Relaxed point defects in LaSrInS4 (Pnma)

Each is one defect in a periodic cell, named by the atoms that it adds and removes. Nearby atoms may have rearranged, and its site needn't be the most stable one. Unless it was free, the lattice is the bulk crystal's, which may come from another functional.

S in place of one La atom (In12La11S49Sr12, charge +1), loosely relaxed in r2SCAN+rVV10:
84
Lattice="11.6107 0 0 0 11.9968 0 0 0 14.545" pbc="T T T"
S 1.545 3.121 0.103
S 1.536 10.89 0.1
S 1.598 7.008 0.262
Sr 7.462 1.001 1.27
S 4.82 6.997 1.427
S 4.951 2.678 1.482
Sr 7.066 5.05 1.528
In 10.918 7 1.518
Sr 7.062 8.953 1.526
S 4.947 11.318 1.478
In 10.99 3.018 1.581
In 10.992 10.985 1.587
La 2.943 4.942 2.288
La 2.944 9.053 2.287
S 4.418 0.998 2.683
S 8.672 3.067 2.831
S 8.675 10.935 2.83
S 8.699 7.004 2.878
S 11.546 1.005 2.998
S 0.127 5.022 2.98
S 0.127 8.979 2.984
S 5.839 0.994 4.16
S 5.95 5.009 4.284
S 5.953 8.989 4.288
S 2.859 7.002 4.407
S 2.947 3.087 4.479
S 2.947 10.914 4.478
La 9.022 1.004 4.887
La 8.823 4.989 5.038
La 8.83 9.019 5.045
Sr 1.314 1.002 5.608
In 5.135 6.999 5.641
In 5.037 3.179 5.849
Sr 1.214 5.027 5.794
Sr 1.214 8.974 5.797
In 5.037 10.823 5.848
S 10.712 3.015 5.883
S 10.64 7 5.936
S 10.715 10.99 5.883
S 7.359 2.894 6.884
S 7.363 11.131 6.866
S 7.329 7.005 7.104
S 4.229 1.002 7.448
S 4.21 5.051 7.547
S 4.212 8.944 7.545
S 0.949 1 8.532
Sr 10.388 2.985 8.744
S 0.914 5.004 8.654
S 0.914 8.99 8.655
Sr 10.387 11.007 8.742
In 6.482 0.998 8.776
Sr 10.382 6.997 8.809
In 6.432 5.063 8.933
In 6.427 8.918 8.942
La 2.754 2.998 9.488
La 2.753 10.998 9.486
La 2.733 6.996 9.579
S 8.706 0.997 10.057
S 8.704 5 10.108
S 8.701 8.991 10.11
S 5.663 2.995 10.215
S 5.664 10.995 10.212
S 5.639 6.991 10.375
S 11.404 2.979 11.533
S 11.403 11.006 11.533
S 2.89 0.997 11.633
S 11.428 6.995 11.648
S 2.896 4.977 11.675
S 2.898 9.016 11.674
La 8.525 2.997 12.234
La 8.528 10.996 12.239
La 8.485 6.995 12.326
In 0.649 0.992 12.917
Sr 4.474 2.954 13.045
In 0.625 4.943 12.975
In 0.629 9.042 12.985
Sr 4.481 11.038 13.039
S 6.669 0.998 13.095
Sr 4.448 6.997 13.117
S 6.615 4.941 13.241
S 6.621 9.046 13.239
S 9.992 1.007 14.254
S 9.925 5.021 14.338
S 9.923 8.976 14.334

S in place of one La atom (In12La11S49Sr12, charge -1), loosely relaxed in r2SCAN+rVV10:
84
Lattice="11.6107 0 0 0 11.9968 0 0 0 14.545" pbc="T T T"
S 1.466 10.786 0.017
S 1.458 3.096 0.081
S 1.545 6.922 0.245
S 4.878 3.064 1.364
S 4.797 6.993 1.409
Sr 7.003 5.005 1.45
In 10.898 6.915 1.525
S 4.737 10.956 1.517
In 10.898 10.969 1.503
Sr 6.865 1.063 1.599
In 10.984 2.901 1.605
Sr 6.989 8.927 1.563
La 2.776 8.865 2.129
La 3.015 4.805 2.276
S 3.139 11.775 2.599
S 8.685 3.009 2.787
S 8.686 6.978 2.842
S 8.627 10.977 2.776
S 0.021 0.9 2.997
S 0.082 4.946 2.999
S 0.022 8.963 2.996
S 6.068 5.051 4.334
S 6.141 1.002 4.447
S 2.925 6.989 4.41
S 6.1 9.027 4.397
S 3.148 10.858 4.46
S 3.005 3.061 4.564
La 9.037 0.975 4.887
La 8.923 4.965 4.965
La 8.953 8.995 4.979
Sr 1.368 1.014 5.636
In 5.227 3.054 5.692
In 5.187 7.019 5.687
Sr 1.301 5.003 5.799
Sr 1.269 8.932 5.783
S 10.768 2.981 5.879
S 10.718 6.971 5.927
In 5.432 11.035 5.854
S 10.826 10.97 5.857
S 7.436 3.104 7.123
S 7.419 7.087 7.13
S 7.614 11.013 7.171
S 4.226 9.136 7.439
S 4.306 0.982 7.529
S 4.246 5.106 7.538
S 0.972 1.034 8.532
S 0.932 9.006 8.634
Sr 10.357 3.02 8.737
S 0.925 5.024 8.65
Sr 10.367 11.035 8.724
Sr 10.365 7.024 8.8
In 6.503 1.056 8.93
In 6.508 5.048 8.873
In 6.523 9.01 8.887
La 2.795 3.033 9.487
La 2.782 7.01 9.536
La 2.78 11.027 9.486
S 8.733 1.034 10.158
S 8.74 5.029 10.158
S 8.754 9.032 10.187
S 5.658 3.049 10.294
S 5.663 7.049 10.281
S 5.677 11.011 10.28
S 11.37 3.018 11.517
S 11.376 11.059 11.487
S 11.443 7.013 11.606
S 2.899 9.024 11.644
S 2.865 1.036 11.657
S 2.884 5.01 11.667
La 8.508 3.032 12.312
La 8.499 7.039 12.328
La 8.511 11.03 12.328
In 0.597 1.037 12.911
In 0.569 9.074 12.873
In 0.598 4.958 12.972
Sr 4.49 3.014 13.106
S 6.647 5.042 13.131
Sr 4.48 7.015 13.081
Sr 4.435 11.049 13.074
S 6.658 0.998 13.249
S 6.602 9.072 13.261
S 9.994 1.012 14.292
S 9.886 5.073 14.288
S 9.904 9.005 14.316

S in place of one La atom (In12La11S49Sr12, charge -3), loosely relaxed in r2SCAN+rVV10:
84
Lattice="11.6107 0 0 0 11.9968 0 0 0 14.545" pbc="T T T"
S 1.451 3.128 0.095
S 1.446 10.898 0.089
S 1.56 7.027 0.216
S 4.963 10.734 1.18
S 4.822 3.113 1.348
Sr 6.958 5.016 1.443
S 4.818 6.986 1.423
Sr 7.064 8.91 1.378
In 10.845 3.073 1.497
Sr 6.643 0.966 1.607
In 10.954 7.019 1.555
In 10.925 11.047 1.562
La 3.01 4.89 2.289
La 3.036 9.16 2.315
S 8.604 10.97 2.742
S 8.547 3.033 2.765
S 8.697 6.966 2.818
S 11.364 1.104 2.96
S 0.075 5.005 2.981
S 0.065 9.02 2.993
S 2.692 11.798 3.291
S 6.065 8.987 4.313
S 6.003 5.046 4.353
S 6.092 1.026 4.461
S 2.902 7.006 4.456
S 2.972 3.148 4.593
La 8.972 1.005 4.832
La 8.904 9.002 4.911
La 8.843 4.965 4.952
S 3.116 10.742 4.991
Sr 1.292 1.025 5.478
In 5.172 3.047 5.74
In 5.156 7.033 5.7
Sr 1.236 5.017 5.793
Sr 1.144 8.886 5.8
In 5.475 11.001 5.794
S 10.759 10.993 5.824
S 10.705 3.01 5.87
S 10.637 6.958 5.93
S 7.428 3.081 7.114
S 7.408 7.031 7.101
S 7.595 10.951 7.131
S 4.336 1.037 7.605
S 4.239 5.05 7.588
S 4.267 8.985 7.554
S 1.007 1.019 8.462
S 0.944 5.022 8.649
S 0.943 8.988 8.643
Sr 10.406 2.995 8.728
Sr 10.407 11.027 8.702
Sr 10.395 7 8.8
In 6.518 1.07 8.927
In 6.52 5.017 8.862
In 6.54 8.971 8.89
La 2.816 11.018 9.446
La 2.817 3.013 9.482
La 2.827 7.004 9.536
S 8.767 1.011 10.117
S 8.777 4.992 10.12
S 8.799 9.02 10.125
S 5.713 11.004 10.245
S 5.705 3.046 10.325
S 5.728 6.999 10.304
S 11.439 3.006 11.496
S 11.439 11.014 11.486
S 2.89 1.014 11.639
S 11.478 7.004 11.607
S 2.925 9.018 11.643
S 2.934 5.007 11.67
La 8.552 3.009 12.3
La 8.54 7.001 12.274
La 8.576 11.009 12.306
In 0.633 1.012 12.944
In 0.649 4.967 12.973
In 0.642 9.051 12.972
Sr 4.552 11.02 13.007
Sr 4.513 2.989 13.102
S 6.68 5.022 13.121
Sr 4.507 7.026 13.111
S 6.706 8.985 13.059
S 6.722 1.013 13.208
S 9.981 1.012 14.201
S 9.911 5.028 14.296
S 9.917 8.963 14.297

S in place of one La atom (In12La11S49Sr12, charge -2, atomic moments summing to 0.7 μB), loosely relaxed in r2SCAN+rVV10:
84
Lattice="11.6107 0 0 0 11.9968 0 0 0 14.545" pbc="T T T"
S 1.465 3.126 0.09
S 1.436 10.862 0.052
S 1.546 7.006 0.243
S 4.86 10.807 1.314
S 4.841 3.107 1.361
S 4.804 6.981 1.412
In 10.895 3.014 1.519
Sr 6.981 5.008 1.454
Sr 7.007 8.932 1.472
In 10.898 11.016 1.528
Sr 6.693 0.996 1.627
In 10.927 6.991 1.554
La 2.892 9.008 2.187
La 2.99 4.852 2.27
S 8.61 2.999 2.769
S 8.689 6.981 2.829
S 8.61 10.986 2.757
S 2.827 11.828 2.941
S 11.482 1.021 2.975
S 0.061 4.986 2.997
S 0.045 9.016 3.007
S 6.052 5.049 4.353
S 2.918 6.998 4.427
S 6.081 9.016 4.363
S 6.109 1.009 4.485
S 2.998 3.118 4.576
S 3.109 10.792 4.671
La 9.001 0.988 4.868
La 8.902 4.963 4.941
La 8.931 9.015 4.942
Sr 1.346 1.029 5.542
In 5.202 3.061 5.73
In 5.175 7.032 5.683
Sr 1.277 5.015 5.799
Sr 1.22 8.908 5.804
S 10.807 10.991 5.838
S 10.746 2.994 5.868
S 10.682 6.973 5.927
In 5.434 11.012 5.854
S 7.439 3.083 7.134
S 7.417 7.048 7.117
S 7.62 10.958 7.144
S 4.247 9.076 7.484
S 4.323 0.991 7.569
S 4.245 5.068 7.565
S 0.996 1.021 8.486
S 0.94 8.992 8.647
Sr 10.38 3.003 8.728
S 0.936 5.024 8.652
Sr 10.385 11.028 8.71
Sr 10.378 7.008 8.803
In 6.506 1.075 8.943
In 6.521 5.035 8.867
In 6.546 8.991 8.877
La 2.798 3.021 9.489
La 2.809 7.006 9.538
La 2.793 11.021 9.483
S 8.751 1.02 10.14
S 8.763 5.004 10.148
S 8.781 9.022 10.162
S 5.673 3.055 10.313
S 5.69 7.028 10.282
S 5.701 11.003 10.259
S 11.417 2.992 11.498
S 11.413 11.02 11.479
S 11.466 6.998 11.619
S 2.886 1.02 11.651
S 2.915 5.008 11.67
S 2.915 9.016 11.654
La 8.536 3.016 12.314
La 8.53 7.018 12.305
La 8.554 11.018 12.317
In 0.621 1 12.921
In 0.611 9.051 12.941
In 0.626 4.941 12.959
Sr 4.512 11.029 13.05
Sr 4.505 2.998 13.11
S 6.674 5.03 13.129
Sr 4.506 7.016 13.092
S 6.671 9.016 13.147
S 6.704 1.007 13.236
S 9.999 1.018 14.233
S 9.915 5.028 14.304
S 9.911 8.981 14.307

S in place of one In atom (In11La12S49Sr12, charge +1), loosely relaxed in r2SCAN+rVV10:
84
Lattice="11.6107 0 0 0 11.9968 0 0 0 14.545" pbc="T T T"
S 1.602 3.171 0.326
S 1.568 6.996 0.322
S 1.601 10.822 0.328
S 4.828 2.99 1.378
S 4.848 6.994 1.375
S 4.826 11.001 1.378
Sr 6.984 4.981 1.487
Sr 6.983 9.011 1.485
Sr 6.916 0.997 1.575
In 11.01 3.141 1.642
In 10.913 6.994 1.622
In 11.01 10.845 1.646
La 2.955 0.996 2.201
La 3.031 5.002 2.319
La 3.033 8.987 2.319
S 8.698 2.985 2.754
S 8.647 6.996 2.788
S 8.699 11.006 2.756
S 0.071 0.996 2.878
S 0.096 5.068 3.094
S 0.098 8.92 3.095
S 5.952 4.995 4.303
S 5.951 8.997 4.301
S 5.963 0.997 4.352
S 2.88 2.985 4.433
S 2.879 11.006 4.431
S 2.885 6.997 4.502
La 8.844 0.997 4.971
La 8.864 4.998 4.978
La 8.864 8.991 4.979
Sr 1.215 0.997 5.719
In 5.142 3.013 5.71
In 5.151 6.997 5.704
In 5.141 10.979 5.709
S 10.689 2.991 5.839
S 10.689 10.999 5.837
Sr 1.265 4.985 5.858
S 10.68 6.995 5.944
Sr 1.265 9.006 5.861
S 7.422 3.028 7.049
S 7.424 10.966 7.045
S 7.387 7 7.062
S 4.26 0.998 7.511
S 4.206 4.981 7.506
S 4.205 9.011 7.506
S 0.948 1 8.568
Sr 10.358 2.979 8.676
S 0.916 4.959 8.736
S 0.916 9.038 8.739
Sr 10.358 11.017 8.674
In 6.482 0.998 8.843
In 6.503 5.006 8.83
Sr 10.424 6.998 8.804
In 6.506 8.989 8.826
La 2.827 2.96 9.517
La 2.827 11.037 9.516
La 2.77 6.997 9.561
S 8.739 0.999 10.063
S 8.791 5.004 10.118
S 8.794 8.993 10.119
S 5.681 7 10.238
S 5.739 3.02 10.268
S 5.74 10.973 10.267
S 11.545 2.738 11.546
S 11.545 11.262 11.548
S 2.976 0.998 11.576
S 2.896 4.982 11.733
S 11.521 6.997 11.653
S 2.896 9.013 11.731
La 8.469 3.008 12.192
La 8.471 10.99 12.194
La 8.597 6.999 12.295
S 0.274 1 12.678
Sr 4.582 6.999 13.049
Sr 4.532 2.971 13.051
In 0.77 5.049 13.15
Sr 4.536 11.023 13.051
S 6.723 5.012 13.17
In 0.771 8.945 13.152
S 6.724 8.983 13.169
S 6.764 0.999 13.251
S 10.054 1.003 13.815
S 10.051 4.935 14.276
S 10.05 9.064 14.271

Sr in place of one S atom (In12La12S47Sr13, charge +2), relaxed in r2SCAN+rVV10:
84
Lattice="11.6107 0 0 0 11.9968 0 0 0 14.545" pbc="T T T"
S 1.502 3.022 0.21
S 1.506 6.991 0.194
S 1.498 10.991 0.19
S 4.799 2.948 1.328
S 4.802 6.947 1.336
Sr 6.998 8.921 1.432
S 4.812 10.907 1.363
Sr 6.911 0.955 1.522
In 10.917 2.992 1.645
Sr 6.892 4.938 1.565
In 10.9 6.96 1.587
In 10.905 10.966 1.606
La 2.84 8.924 2.011
La 2.876 1.01 2.053
La 2.902 4.977 2.146
S 8.633 2.935 2.803
S 8.646 6.915 2.753
S 8.633 10.963 2.753
S 0.053 0.972 2.965
S 0.052 5.004 3.011
S 0.053 8.94 2.988
S 2.686 3.009 4.149
S 2.613 10.952 4.081
S 6.194 8.548 4.235
S 2.9 7.01 4.303
S 5.946 0.704 4.439
S 6.041 4.624 4.481
In 4.907 10.478 4.74
La 8.957 4.99 4.905
La 9.079 8.975 4.852
La 8.899 0.931 5.013
In 5.138 6.666 5.565
Sr 1.242 1.048 5.668
Sr 1.298 5.018 5.802
Sr 1.352 8.984 5.82
S 10.829 11.025 5.806
S 10.685 3.018 5.86
S 10.749 6.982 5.889
In 4.619 3.005 5.959
S 7.839 10.466 7.014
S 7.374 6.782 7.123
S 4.115 9.727 7.194
Sr 5.571 0.268 7.276
S 7.688 2.207 7.485
S 3.972 5.497 7.528
S 1.066 1.028 8.542
Sr 10.284 3.026 8.723
S 0.757 5.059 8.672
Sr 10.183 7.045 8.719
S 0.829 9.01 8.664
In 6.562 9.107 8.693
Sr 10.29 11.039 8.666
In 6.366 5.351 8.966
La 2.479 3.141 9.71
La 2.539 7.038 9.659
La 2.538 10.968 9.733
In 6.916 1.465 9.856
S 5.582 11.326 10.03
S 5.359 3.308 10.097
S 8.631 4.989 10.201
S 5.481 7.361 10.17
S 8.711 9.088 10.223
S 9.171 1.055 10.557
S 11.577 3.09 11.529
S 11.477 7.047 11.519
S 11.554 11.04 11.509
S 2.933 1.073 11.763
S 2.928 5.109 11.796
S 2.929 9.05 11.821
La 8.613 7.057 12.314
La 8.74 10.993 12.477
La 8.8 3.122 12.562
In 0.63 9.031 12.945
In 0.663 1.05 12.969
Sr 4.632 3.098 13.03
In 0.661 5.086 12.976
Sr 4.656 7.067 13.038
Sr 4.672 11.082 13.013
S 6.793 1.113 13.087
S 6.754 9.085 13.135
S 6.779 5.065 13.203
S 10.053 1.028 14.331
S 10.05 5.077 14.319
S 10.023 9.005 14.308

Sr in place of one S atom (In12La12S47Sr13, charge +4), loosely relaxed in r2SCAN+rVV10:
84
Lattice="11.6107 0 0 0 11.9968 0 0 0 14.545" pbc="T T T"
S 1.587 3.051 0.222
S 1.591 10.943 0.223
S 1.582 6.998 0.282
Sr 7.379 0.999 1.046
S 4.89 6.996 1.441
S 4.96 2.781 1.494
Sr 7.044 4.991 1.506
Sr 7.042 9.009 1.502
S 4.957 11.217 1.493
In 10.877 3.039 1.565
In 10.879 10.958 1.568
In 10.971 6.997 1.653
La 2.66 1.002 1.867
La 3.067 4.976 2.276
La 3.073 9.016 2.281
S 8.687 7.003 2.847
S 8.553 2.917 2.89
S 8.553 11.081 2.89
S 0.036 0.999 3.007
S 0.125 4.947 3.016
S 0.13 9.048 3.015
Sr 5.494 0.993 3.955
S 5.936 4.998 4.321
S 5.923 9 4.313
S 3.08 2.893 4.402
S 2.892 6.995 4.403
S 3.078 11.109 4.4
La 9.208 1.002 4.968
La 8.893 4.987 4.994
La 8.886 9.015 4.996
In 5.154 6.999 5.657
Sr 1.371 1.001 5.823
Sr 1.301 5.01 5.808
Sr 1.3 8.987 5.807
S 10.811 3.042 5.91
S 10.698 7.001 5.888
S 10.806 10.955 5.912
In 4.999 3.413 6.094
In 4.992 10.582 6.094
S 7.388 2.821 6.703
S 7.373 11.214 6.664
S 4.322 1.009 7.212
S 7.309 7.013 7.16
S 4.137 5.138 7.609
S 4.129 8.861 7.608
S 0.982 1.001 8.669
In 6.535 1.002 8.701
Sr 10.407 3.001 8.746
S 0.908 5.003 8.676
Sr 10.363 6.998 8.738
S 0.905 8.994 8.675
Sr 10.409 10.994 8.748
In 6.432 5.131 9.013
In 6.425 8.855 9.029
La 2.692 3.029 9.663
La 2.615 6.998 9.73
La 2.686 10.966 9.664
S 8.74 0.997 10.004
S 5.647 2.989 10.102
S 8.724 5.013 10.085
S 8.722 8.983 10.089
S 5.643 11.007 10.095
S 5.56 6.991 10.416
S 11.495 3.028 11.548
S 11.469 6.998 11.597
S 11.5 10.976 11.55
S 2.961 0.999 11.776
S 2.915 4.983 11.817
S 2.917 9.012 11.818
La 8.595 3.019 12.183
La 8.598 10.977 12.189
La 8.572 6.996 12.32
In 0.651 1.006 12.851
S 6.739 0.998 12.896
In 0.643 5.023 13.022
In 0.644 8.976 13.021
Sr 4.623 2.998 13.087
Sr 4.625 10.996 13.086
S 6.748 4.97 13.187
Sr 4.554 6.997 13.157
S 6.75 9.022 13.182
S 10.071 1.004 14.31
S 10.012 4.972 14.362
S 10.013 9.034 14.36

Sr in place of one S atom (In12La12S47Sr13, charge -2), loosely relaxed in r2SCAN+rVV10:
84
Lattice="11.6107 0 0 0 11.9968 0 0 0 14.545" pbc="T T T"
S 1.527 3.018 0.242
S 1.532 10.969 0.245
S 1.513 6.999 0.298
S 4.847 2.977 1.26
S 4.836 6.997 1.348
S 4.854 11.012 1.274
Sr 7.041 0.998 1.395
Sr 6.951 4.998 1.533
Sr 6.958 8.991 1.528
In 10.943 3.094 1.588
In 10.943 10.906 1.588
In 10.946 6.999 1.684
La 2.966 0.997 2.148
La 3.013 4.973 2.259
La 3.014 9.024 2.266
S 8.694 3.039 2.72
S 8.693 10.953 2.724
S 8.662 6.994 2.761
S 0.018 1.001 2.876
S 0.131 5.02 3.039
S 0.132 8.981 3.041
S 6.311 1.006 4.17
S 2.791 2.96 4.213
S 2.803 11.041 4.23
S 5.941 5.014 4.313
S 5.948 8.96 4.308
S 2.85 7.001 4.369
La 8.998 0.999 4.797
La 8.879 5.022 4.983
La 8.886 8.968 4.985
Sr 1.143 1.002 5.516
In 5.271 2.946 5.688
In 5.305 11.036 5.67
S 10.759 3.001 5.827
Sr 1.349 4.974 5.844
In 5.056 6.994 5.761
S 10.763 10.995 5.827
S 10.739 6.995 5.889
Sr 1.351 9.025 5.851
S 7.34 7.002 7.074
S 7.814 3.523 7.151
S 7.824 10.471 7.155
S 3.976 5.229 7.565
S 3.953 8.834 7.6
Sr 4.189 0.949 7.854
S 1.289 0.99 8.419
In 7.077 1.006 8.66
Sr 10.315 3.057 8.685
S 0.746 5.09 8.699
Sr 10.097 6.992 8.702
S 0.737 8.895 8.708
Sr 10.322 10.939 8.686
In 6.359 4.975 8.771
In 6.358 9.026 8.776
La 2.719 6.997 9.548
La 2.408 3.197 9.907
La 2.422 10.774 9.913
S 5.261 2.947 9.975
S 5.286 11.046 10.011
S 8.668 4.938 10.244
S 5.676 6.998 10.245
S 8.675 9.05 10.242
S 9.052 0.999 10.3
S 11.547 3.02 11.571
S 11.45 6.992 11.555
S 11.552 10.969 11.569
S 2.878 0.995 11.845
S 2.912 5.098 11.911
S 2.913 8.89 11.922
La 8.592 6.998 12.281
La 8.718 3.017 12.379
La 8.715 10.976 12.371
Sr 4.695 2.998 12.932
S 6.794 1 13.039
In 0.636 5.072 13.047
In 0.633 8.918 13.046
Sr 4.689 10.995 12.95
In 0.663 0.994 13.074
Sr 4.715 6.994 13.056
S 6.784 4.962 13.197
S 6.78 9.032 13.195
S 10.005 0.995 14.255
S 10.014 4.999 14.314
S 10.013 8.997 14.319

Sr in place of one S atom (In12La12S47Sr13, charge -4), relaxed in r2SCAN+rVV10:
84
Lattice="11.6107 0 0 0 11.9968 0 0 0 14.545" pbc="T T T"
S 10.058 4.979 0.01
S 1.709 6.987 0.164
S 1.757 10.547 0.161
S 1.877 3.479 0.304
S 5.081 3.038 1.288
S 5.026 7.041 1.347
S 5.008 11.009 1.255
Sr 7.2 0.988 1.377
Sr 7.177 5.008 1.485
In 10.936 7.01 1.534
Sr 7.151 9.035 1.469
In 10.773 10.812 1.492
In 11.052 3.319 1.781
La 3.149 9.025 2.232
La 3.248 5.051 2.318
S 0.404 1.038 2.351
La 3.423 1.057 2.376
S 8.769 2.957 2.883
S 8.682 7.017 2.917
S 0.165 8.987 2.923
S 8.677 11.037 2.967
S 0.277 5.22 3.083
S 5.945 1.026 4.239
S 2.789 11.013 4.211
S 2.795 3.047 4.261
S 5.909 4.902 4.325
S 5.915 9.134 4.326
S 2.917 7.056 4.403
La 8.865 5.02 5.018
La 8.836 9.008 5.031
La 8.637 1.015 5.176
Sr 1.143 1.019 5.406
In 5.248 7.024 5.542
S 10.766 2.983 5.719
Sr 1.268 9.045 5.699
S 10.741 11.075 5.732
Sr 1.348 5.031 5.803
S 10.761 7.02 5.927
In 4.991 2.841 5.991
In 4.986 11.164 5.972
S 7.72 3.289 7.024
S 7.478 6.994 6.961
S 7.709 10.727 7.046
S 4.19 5.329 7.531
S 4.231 8.679 7.554
S 1.303 0.993 8.274
In 6.318 0.971 8.562
Sr 10.339 3.112 8.564
S 1.016 4.879 8.634
S 1.04 9.05 8.553
Sr 10.339 10.838 8.574
In 6.543 5.115 8.724
Sr 10.564 6.986 8.779
In 6.535 8.889 8.76
La 3.271 3.052 9.085
La 3.249 10.908 9.116
La 2.819 6.982 9.51
S 8.961 0.984 9.983
S 8.76 5.11 9.993
S 8.75 8.852 10.002
S 5.866 3.177 10.253
S 5.742 6.98 10.293
S 5.858 10.828 10.271
Sr 0.44 1.001 11.007
S 3.256 1.007 11.179
S 2.948 4.927 11.547
S 2.958 9.032 11.526
S 11.138 10.514 11.517
S 11.482 6.951 11.62
S 11.053 3.402 11.7
La 8.297 3.02 11.974
La 8.387 10.96 12.069
La 8.535 7.005 12.23
S 6.614 1.029 13.035
Sr 4.471 3 12.992
In 0.789 5.043 13.028
Sr 4.494 6.991 13.033
In 0.758 8.904 12.967
Sr 4.467 11.004 12.957
S 6.711 5.046 13.18
S 6.677 8.958 13.159
In 0.712 1.03 14.069
S 9.622 0.392 14.326
S 9.948 8.739 14.394

Sr in place of one S atom (In12La12S47Sr13, charge +3, atomic moments summing to 0.6 μB), relaxed in r2SCAN+rVV10:
84
Lattice="11.6107 0 0 0 11.9968 0 0 0 14.545" pbc="T T T"
S 1.516 3.032 0.228
S 1.499 6.975 0.23
S 1.498 10.984 0.201
S 4.812 6.945 1.316
S 4.825 2.96 1.371
Sr 7.006 8.941 1.422
S 4.821 10.932 1.368
Sr 6.934 0.967 1.496
Sr 6.957 4.953 1.478
In 10.908 2.999 1.635
In 10.917 6.966 1.613
In 10.899 10.964 1.618
La 2.887 1.01 2.043
La 2.854 8.925 2.013
La 2.944 4.986 2.173
S 8.654 6.937 2.743
S 8.63 2.939 2.807
S 8.622 10.983 2.781
S 0.066 0.987 2.949
S 0.076 4.986 3.03
S 0.058 8.952 3.002
S 2.596 10.966 4.062
S 6.175 8.6 4.209
S 2.773 2.993 4.263
S 6.098 4.783 4.344
S 2.915 7.011 4.337
S 5.904 0.76 4.459
In 4.869 10.495 4.769
La 9.006 5.012 4.875
La 9.048 8.977 4.879
La 8.876 0.945 5.023
Sr 1.196 1.028 5.645
In 5.145 6.732 5.596
In 4.89 3.1 5.702
Sr 1.303 5.008 5.819
Sr 1.339 8.997 5.814
S 10.799 11.023 5.813
S 10.672 3.001 5.874
S 10.757 6.991 5.894
S 7.797 10.557 7.027
S 7.362 6.832 7.087
S 4.093 9.723 7.176
Sr 5.497 0.291 7.31
S 7.486 2.391 7.452
S 4.083 5.238 7.456
S 1.119 1.023 8.512
Sr 10.255 3.03 8.713
S 0.767 5.042 8.677
Sr 10.193 7.024 8.724
S 0.848 8.974 8.669
In 6.582 9.113 8.709
Sr 10.313 11.004 8.677
In 6.385 5.283 8.918
La 2.542 7.002 9.669
La 2.42 3.115 9.824
La 2.525 10.947 9.759
In 6.856 1.468 9.902
S 5.56 11.303 10.035
S 5.301 3.292 10.144
S 5.453 7.32 10.094
S 8.617 4.982 10.185
S 8.709 9.067 10.214
S 9.134 1.041 10.498
S 11.482 7.026 11.535
S 11.548 11.031 11.513
S 11.554 3.073 11.557
S 2.924 1.041 11.819
S 2.914 5.111 11.84
S 2.922 9.019 11.83
La 8.635 7.047 12.323
La 8.792 3.105 12.55
La 8.742 10.986 12.466
In 0.655 1.026 13.002
In 0.653 5.076 13.019
Sr 4.686 7.059 13.009
In 0.628 9.021 12.958
Sr 4.674 11.052 13.021
S 6.785 1.103 13.067
Sr 4.613 3.088 13.073
S 6.776 5.047 13.146
S 6.766 9.07 13.12
S 10.036 1.016 14.335
S 10.022 9.007 14.314
S 10.029 5.053 14.351

Sr in place of one S atom (In12La12S47Sr13, charge -3, atomic moments summing to 0.6 μB), relaxed in r2SCAN+rVV10:
84
Lattice="11.6107 0 0 0 11.9968 0 0 0 14.545" pbc="T T T"
S 10.099 4.93 0.037
S 1.745 10.547 0.136
S 1.719 6.968 0.164
S 1.969 3.478 0.332
S 5.135 3.052 1.336
S 5.042 7.043 1.347
S 5.005 11.032 1.255
Sr 7.227 0.987 1.36
Sr 7.162 9.044 1.446
Sr 7.227 5.03 1.45
In 10.793 10.795 1.457
In 10.953 6.995 1.554
In 11.04 3.31 1.834
La 3.15 9.029 2.215
La 3.29 5.053 2.345
S 0.409 1.054 2.386
La 3.433 1.079 2.373
S 8.757 2.968 2.904
S 8.697 7.035 2.929
S 0.189 8.983 2.908
S 8.701 11.033 2.948
S 0.31 5.204 3.109
S 5.951 1.015 4.247
S 2.774 11.022 4.181
S 5.952 4.982 4.258
S 5.908 9.176 4.301
S 2.902 3.036 4.398
S 2.932 7.052 4.411
La 8.912 5.039 5.012
La 8.806 9.027 5.043
La 8.687 0.999 5.149
Sr 1.164 1.007 5.455
In 5.249 7.083 5.526
S 10.785 2.982 5.734
Sr 1.269 9.043 5.683
S 10.751 11.057 5.726
In 5.208 2.988 5.799
Sr 1.359 5.04 5.828
S 10.751 7.041 5.938
In 4.938 11.158 5.951
S 7.442 6.997 6.939
S 7.706 3.28 6.991
S 7.652 10.854 7.017
S 4.214 5.132 7.497
S 4.212 8.635 7.524
S 1.248 1.005 8.341
In 6.145 1.021 8.465
S 1.035 9.039 8.536
Sr 10.359 3.099 8.583
Sr 10.319 10.851 8.558
S 1.002 4.911 8.65
In 6.49 8.889 8.738
In 6.524 5.089 8.753
Sr 10.561 6.998 8.793
La 3.176 10.903 9.138
La 3.152 3.075 9.281
La 2.821 6.977 9.499
S 8.694 8.865 9.941
S 8.963 0.989 9.989
S 8.753 5.101 9.977
S 5.823 10.894 10.183
S 5.851 3.134 10.263
S 5.709 6.971 10.277
Sr 0.351 0.905 11.095
S 3.193 0.987 11.245
S 2.949 9.017 11.512
S 11.075 10.39 11.476
S 2.949 4.929 11.575
S 11.479 6.913 11.633
S 11.091 3.385 11.687
La 8.316 3.013 11.974
La 8.362 10.968 12.036
La 8.526 7.029 12.191
S 6.615 1.03 13.036
Sr 4.49 3.004 13.041
Sr 4.492 6.99 13.04
In 0.743 8.87 12.979
Sr 4.463 10.995 12.953
In 0.783 5.019 13.066
S 6.661 8.971 13.125
S 6.734 5.059 13.159
In 0.749 1.095 14.131
S 9.646 0.375 14.289
S 9.945 8.696 14.406
